Relaxed structures from a DFT study of one Zn atom on free-standing pristine monolayer 1H-WS2

They can include metastable forms and reference structures, such as a clean host or a free molecule. Learned potentials proposed many of the starting structures, and made any amorphous part.

A slab (S54W27Zn), relaxed in r2SCAN+rVV10:
82
Lattice="14.2655 8.2362 0 -14.2655 8.2362 0 0 0 17" pbc="T T F"
S -1.585 0.914 5.477
S 1.582 0.914 5.477
S -6.342 3.661 5.474
S -3.171 3.662 5.474
S -0.001 3.658 5.478
S 3.169 3.662 5.474
S 6.34 3.661 5.474
S -11.099 6.407 5.478
S -7.928 6.407 5.475
S -4.757 6.406 5.474
S -1.586 6.404 5.475
S 1.584 6.404 5.475
S 4.755 6.406 5.474
S 7.925 6.407 5.475
S 11.097 6.407 5.478
S -9.51 9.151 5.474
S -6.341 9.152 5.474
S -3.171 9.151 5.474
S -0.001 9.15 5.474
S 3.169 9.151 5.474
S 6.339 9.152 5.474
S 9.508 9.151 5.474
S -4.755 11.898 5.475
S -1.587 11.896 5.474
S 1.585 11.896 5.474
S 4.753 11.898 5.475
S -0.001 14.644 5.477
W -3.173 1.831 7.035
W -0.001 1.83 7.044
W 3.171 1.831 7.036
W -7.927 4.576 7.038
W -4.757 4.576 7.038
W -1.587 4.575 7.039
W 1.584 4.575 7.04
W 4.755 4.576 7.038
W 7.925 4.576 7.038
W -12.682 7.321 7.044
W -9.512 7.322 7.039
W -6.342 7.321 7.038
W -3.171 7.321 7.038
W -0.001 7.32 7.038
W 3.169 7.321 7.038
W 6.339 7.321 7.038
W 9.51 7.322 7.04
W 12.68 7.321 7.044
W -7.925 10.067 7.038
W -4.756 10.067 7.038
W -1.586 10.066 7.038
W 1.584 10.066 7.038
W 4.754 10.067 7.038
W 7.923 10.067 7.038
W -3.17 12.812 7.04
W -0.001 12.81 7.035
W 3.168 12.812 7.039
S -1.591 0.918 8.603
S 1.588 0.918 8.603
S -6.342 3.661 8.601
S -3.173 3.661 8.602
S -0.001 3.662 8.606
S 3.171 3.661 8.602
S 6.34 3.661 8.601
S -11.096 6.405 8.606
S -7.926 6.406 8.602
S -4.757 6.406 8.601
S -1.587 6.406 8.602
S 1.584 6.406 8.602
S 4.754 6.406 8.601
S 7.924 6.406 8.602
S 11.094 6.406 8.606
S -9.51 9.153 8.602
S -6.341 9.152 8.601
S -3.171 9.151 8.601
S -0.001 9.151 8.601
S 3.169 9.151 8.601
S 6.339 9.152 8.601
S 9.508 9.153 8.602
S -4.756 11.897 8.602
S -1.585 11.895 8.602
S 1.583 11.895 8.602
S 4.754 11.897 8.602
S -0.001 14.637 8.603
Zn 14.261 8.232 11.526

A slab (S54W27Zn), relaxed in r2SCAN+rVV10:
82
Lattice="14.2655 8.2362 0 -14.2655 8.2362 0 0 0 17" pbc="T T F"
S 1.585 0.915 5.505
S -6.341 3.661 5.504
S -3.171 3.66 5.504
S 0 3.66 5.504
S 3.17 3.661 5.504
S 6.341 3.661 5.504
S -11.097 6.407 5.504
S -7.926 6.406 5.504
S -4.756 6.406 5.504
S -1.585 6.405 5.504
S 1.585 6.406 5.504
S 4.755 6.407 5.504
S 7.926 6.407 5.504
S 11.097 6.408 5.507
S 12.68 9.149 5.507
S -9.51 9.152 5.504
S -6.34 9.152 5.504
S -3.17 9.151 5.504
S -0.001 9.151 5.504
S 3.169 9.152 5.504
S 6.339 9.152 5.504
S 9.51 9.152 5.505
S -4.755 11.897 5.505
S -1.586 11.897 5.505
S 1.583 11.897 5.504
S 4.754 11.898 5.504
S -0.003 14.644 5.507
W -3.172 1.83 7.068
W 0.001 1.83 7.068
W 3.171 1.831 7.068
W -7.926 4.576 7.067
W -4.756 4.576 7.068
W -1.586 4.575 7.068
W 1.585 4.576 7.067
W 4.755 4.576 7.067
W 7.926 4.576 7.068
W -12.681 7.322 7.068
W -9.511 7.322 7.067
W -6.341 7.321 7.067
W -3.171 7.321 7.067
W 0 7.321 7.067
W 3.17 7.321 7.067
W 6.34 7.322 7.068
W 9.51 7.322 7.068
W 12.68 7.321 7.076
W -7.925 10.067 7.067
W -4.755 10.066 7.068
W -1.585 10.066 7.068
W 1.584 10.066 7.067
W 4.754 10.067 7.067
W 7.924 10.067 7.068
W -3.17 12.811 7.068
W -0.001 12.811 7.068
W 3.169 12.813 7.068
S -1.586 0.919 8.634
S 1.586 0.916 8.633
S -6.342 3.661 8.631
S -3.171 3.661 8.632
S 0 3.661 8.631
S 3.171 3.661 8.631
S 6.34 3.661 8.631
S -11.095 6.406 8.631
S -7.926 6.406 8.631
S -4.756 6.406 8.631
S -1.586 6.406 8.631
S 1.585 6.406 8.631
S 4.755 6.406 8.631
S 7.924 6.406 8.632
S 11.091 6.404 8.634
S -9.51 9.152 8.631
S -6.341 9.151 8.631
S -3.171 9.151 8.631
S -0.001 9.151 8.631
S 3.17 9.151 8.631
S 6.339 9.152 8.631
S 9.508 9.153 8.633
S -4.756 11.896 8.632
S -1.585 11.895 8.633
S 1.585 11.896 8.631
S 4.754 11.897 8.631
S 0.003 14.64 8.634
Zn 12.684 7.323 11.496

A slab (S54W27Zn), relaxed in r2SCAN+rVV10:
82
Lattice="14.2655 8.2362 0 -14.2655 8.2362 0 0 0 17" pbc="T T F"
S -1.564 0.905 5.508
S -6.322 3.65 5.505
S -3.152 3.649 5.506
S 0.018 3.647 5.508
S 3.188 3.649 5.506
S -11.078 6.395 5.506
S -7.908 6.395 5.505
S -4.737 6.395 5.505
S -1.567 6.394 5.506
S 1.604 6.394 5.506
S 4.774 6.395 5.505
S 7.944 6.395 5.505
S -12.665 9.142 5.508
S -9.493 9.141 5.506
S -6.322 9.14 5.505
S -3.152 9.14 5.505
S 0.018 9.139 5.506
S 3.188 9.14 5.505
S 6.359 9.14 5.505
S 9.529 9.141 5.506
S -7.907 11.886 5.505
S -4.737 11.886 5.505
S -1.567 11.885 5.505
S 1.603 11.885 5.505
S 4.773 11.886 5.505
S -3.151 14.631 5.506
S 0.018 14.631 5.506
W -3.152 1.82 7.069
W 0.018 1.819 7.077
W -7.908 4.565 7.069
W -4.738 4.565 7.069
W -1.568 4.564 7.069
W 1.604 4.564 7.069
W 4.775 4.565 7.069
W -9.493 7.31 7.069
W -6.322 7.31 7.069
W -3.152 7.31 7.069
W 0.018 7.309 7.069
W 3.189 7.31 7.069
W 6.359 7.31 7.069
W 9.529 7.31 7.069
W -11.077 10.056 7.069
W -7.907 10.056 7.069
W -4.737 10.055 7.069
W -1.567 10.055 7.069
W 1.603 10.055 7.069
W 4.773 10.055 7.069
W 7.943 10.056 7.069
W -6.321 12.801 7.069
W -3.152 12.8 7.069
W 0.018 12.799 7.069
W 3.188 12.8 7.069
W -1.566 15.545 7.069
W 1.603 15.545 7.069
S -6.323 3.65 8.632
S -3.153 3.65 8.634
S 0.018 3.653 8.635
S 3.19 3.65 8.634
S -11.077 6.394 8.633
S -7.907 6.395 8.632
S -4.738 6.395 8.632
S -1.567 6.395 8.633
S 1.604 6.395 8.633
S 4.774 6.395 8.632
S 7.944 6.395 8.632
S -12.659 9.138 8.635
S -9.492 9.14 8.633
S -6.322 9.14 8.632
S -3.152 9.14 8.632
S 0.018 9.14 8.632
S 3.189 9.14 8.632
S 6.358 9.14 8.632
S 9.528 9.14 8.633
S 12.695 9.138 8.635
S -7.906 11.886 8.632
S -4.737 11.885 8.632
S -1.567 11.885 8.632
S 1.603 11.885 8.632
S 4.773 11.885 8.632
S -3.152 14.63 8.633
S 0.018 14.629 8.634
Zn 0.014 1.817 11.495
